Relaxed structures from a DFT study of the gas-phase reaction MoH2Cp2 + Si(NH2)3 → MoHCp2 + SiH(NH2)3; second reactant: a molecular model of a K centre, surface modeled: silicon nitride

They can include metastable forms and fragments. Learned potentials proposed many of the starting structures.

The reactants' complex (10 C, 18 H, 1 Mo, 3 N and 1 Si atoms, doublet), relaxed in ωB97X-D3(BJ):
33
pbc="F F F"
Mo -0.136 0.224 0.418
C 1.292 0.43 2.491
H 1.478 1.372 3.006
C 0.287 -0.497 2.801
H -0.445 -0.406 3.603
C 0.338 -1.556 1.84
H -0.277 -2.455 1.844
C 1.447 -1.308 0.978
H 1.84 -1.965 0.206
C 1.994 -0.039 1.336
H 2.869 0.426 0.885
C -2.388 0.805 0.625
H -3.166 0.045 0.585
C -1.806 1.459 -0.502
H -2.034 1.245 -1.543
C -0.871 2.413 -0.006
H -0.271 3.095 -0.605
C -0.96 2.416 1.422
H -0.368 3.04 2.091
C -1.898 1.447 1.806
H -2.165 1.183 2.829
H -0.924 -1.048 -0.328
H 0.847 0.766 -0.847
N 2.069 -0.954 -2.063
H 2.374 -1.449 -2.889
H 2.66 -0.158 -1.88
Si 0.345 -0.814 -1.815
N -0.562 0.033 -3.037
H -0.445 1.033 -3.11
H -0.524 -0.389 -3.956
N -0.069 -2.466 -2.213
H 0.508 -3.194 -1.816
H -1.041 -2.732 -2.155
